Relaxed structures: RbK2OCl

In RbK2OCl, a fraction x of the Rb atoms was replaced by Cs. Every composition used one cell of 10 atoms with 2 of these sites, and the atoms and the lattice relaxed.

RbK2OCl (P4/mbm), relaxed in HSE06 (VASP):
{"group": "P4/mbm", "cell": {"a": 7.162, "c": 5.556}, "sites": [["Cl", "2d", 0, 0.5, 0], ["K", "4h", 0.1855, 0.6855, 0.5], ["O", "2b", 0, 0, 0.5], ["Rb", "2a", 0, 0, 0]]}

RbK2OCl (P4/mbm), relaxed in r2SCAN (VASP):
{"group": "P4/mbm", "cell": {"a": 7.088, "c": 5.553}, "sites": [["Cl", "2d", 0, 0.5, 0], ["K", "4h", 0.1803, 0.6803, 0.5], ["O", "2b", 0, 0, 0.5], ["Rb", "2a", 0, 0, 0]]}

RbK2OCl (P4/mbm), relaxed in r2SCAN-L (VASP):
{"group": "P4/mbm", "cell": {"a": 7.046, "c": 5.533}, "sites": [["Cl", "2d", 0, 0.5, 0], ["K", "4h", 0.1782, 0.6782, 0.5], ["O", "2b", 0, 0, 0.5], ["Rb", "2a", 0, 0, 0]]}

RbK2OCl (P4/mbm), relaxed in SCAN0 (VASP):
{"group": "P4/mbm", "cell": {"a": 7.05, "c": 5.503}, "sites": [["Cl", "2d", 0, 0.5, 0], ["K", "4h", 0.1822, 0.6822, 0.5], ["O", "2b", 0, 0, 0.5], ["Rb", "2a", 0, 0, 0]]}

RbK2OCl (P4/mbm), relaxed in optB88-vdW (SIESTA):
{"group": "P4/mbm", "cell": {"a": 7.034, "c": 5.57}, "sites": [["Cl", "2d", 0, 0.5, 0], ["K", "4h", 0.1768, 0.6768, 0.5], ["O", "2b", 0, 0, 0.5], ["Rb", "2a", 0, 0, 0]]}

CsRbK4O2Cl2 (P4/m), relaxed in PBEsol (VASP):
{"group": "P4/m", "cell": {"a": 7.086, "c": 5.654}, "sites": [["Cl", "2e", 0, 0.5, 0], ["Cs", "1a", 0, 0, 0], ["K", "4k", 0.1815, 0.6806, 0.5], ["O", "1b", 0, 0, 0.5], ["O", "1d", 0.5, 0.5, 0.5], ["Rb", "1c", 0.5, 0.5, 0]]}

CsRbK4O2Cl2 (P4/m), relaxed in r2SCAN (VASP):
{"group": "P4/m", "cell": {"a": 7.128, "c": 5.698}, "sites": [["Cl", "2e", 0, 0.5, 0], ["Cs", "1a", 0, 0, 0], ["K", "4k", 0.1807, 0.6799, 0.5], ["O", "1b", 0, 0, 0.5], ["O", "1d", 0.5, 0.5, 0.5], ["Rb", "1c", 0.5, 0.5, 0]]}

CsRbK4O2Cl2 (P4/m), relaxed in r2SCAN-L (VASP):
{"group": "P4/m", "cell": {"a": 7.086, "c": 5.675}, "sites": [["Cl", "2e", 0, 0.5, 0], ["Cs", "1a", 0, 0, 0], ["K", "4k", 0.1785, 0.6777, 0.5], ["O", "1b", 0, 0, 0.5], ["O", "1d", 0.5, 0.5, 0.5], ["Rb", "1c", 0.5, 0.5, 0]]}

CsRbK4O2Cl2 (P4/m), relaxed in SCAN0 (VASP):
{"group": "P4/m", "cell": {"a": 7.088, "c": 5.643}, "sites": [["Cl", "2e", 0, 0.5, 0], ["Cs", "1a", 0, 0, 0], ["K", "4k", 0.1825, 0.6813, 0.5], ["O", "1b", 0, 0, 0.5], ["O", "1d", 0.5, 0.5, 0.5], ["Rb", "1c", 0.5, 0.5, 0]]}

CsRbK4O2Cl2 (P4/m), relaxed in optB88-vdW (SIESTA):
{"group": "P4/m", "cell": {"a": 7.07, "c": 5.688}, "sites": [["Cl", "2e", 0, 0.5, 0], ["Cs", "1a", 0, 0, 0], ["K", "4k", 0.177, 0.6761, 0.5], ["O", "1b", 0, 0, 0.5], ["O", "1d", 0.5, 0.5, 0.5], ["Rb", "1c", 0.5, 0.5, 0]]}

CsK2OCl (P4/mbm), unstable to distortion according to a learned potential, relaxed in HSE06 (VASP):
{"group": "P4/mbm", "cell": {"a": 7.225, "c": 5.835}, "sites": [["Cl", "2d", 0, 0.5, 0], ["Cs", "2a", 0, 0, 0], ["K", "4h", 0.1863, 0.6863, 0.5], ["O", "2b", 0, 0, 0.5]]}

CsK2OCl (P4/mbm), unstable to distortion according to a learned potential, relaxed in r2SCAN (VASP):
{"group": "P4/mbm", "cell": {"a": 7.169, "c": 5.825}, "sites": [["Cl", "2d", 0, 0.5, 0], ["Cs", "2a", 0, 0, 0], ["K", "4h", 0.1813, 0.6813, 0.5], ["O", "2b", 0, 0, 0.5]]}

CsK2OCl (P4/mbm), unstable to distortion according to a learned potential, relaxed in r2SCAN-L (VASP):
{"group": "P4/mbm", "cell": {"a": 7.125, "c": 5.8}, "sites": [["Cl", "2d", 0, 0.5, 0], ["Cs", "2a", 0, 0, 0], ["K", "4h", 0.1786, 0.6786, 0.5], ["O", "2b", 0, 0, 0.5]]}

CsK2OCl (P4/mbm), unstable to distortion according to a learned potential, relaxed in SCAN0 (VASP):
{"group": "P4/mbm", "cell": {"a": 7.126, "c": 5.772}, "sites": [["Cl", "2d", 0, 0.5, 0], ["Cs", "2a", 0, 0, 0], ["K", "4h", 0.1827, 0.6827, 0.5], ["O", "2b", 0, 0, 0.5]]}

CsK2OCl (P4/mbm), unstable to distortion according to a learned potential, relaxed in optB88-vdW (SIESTA):
{"group": "P4/mbm", "cell": {"a": 7.107, "c": 5.792}, "sites": [["Cl", "2d", 0, 0.5, 0], ["Cs", "2a", 0, 0, 0], ["K", "4h", 0.1765, 0.6765, 0.5], ["O", "2b", 0, 0, 0.5]]}
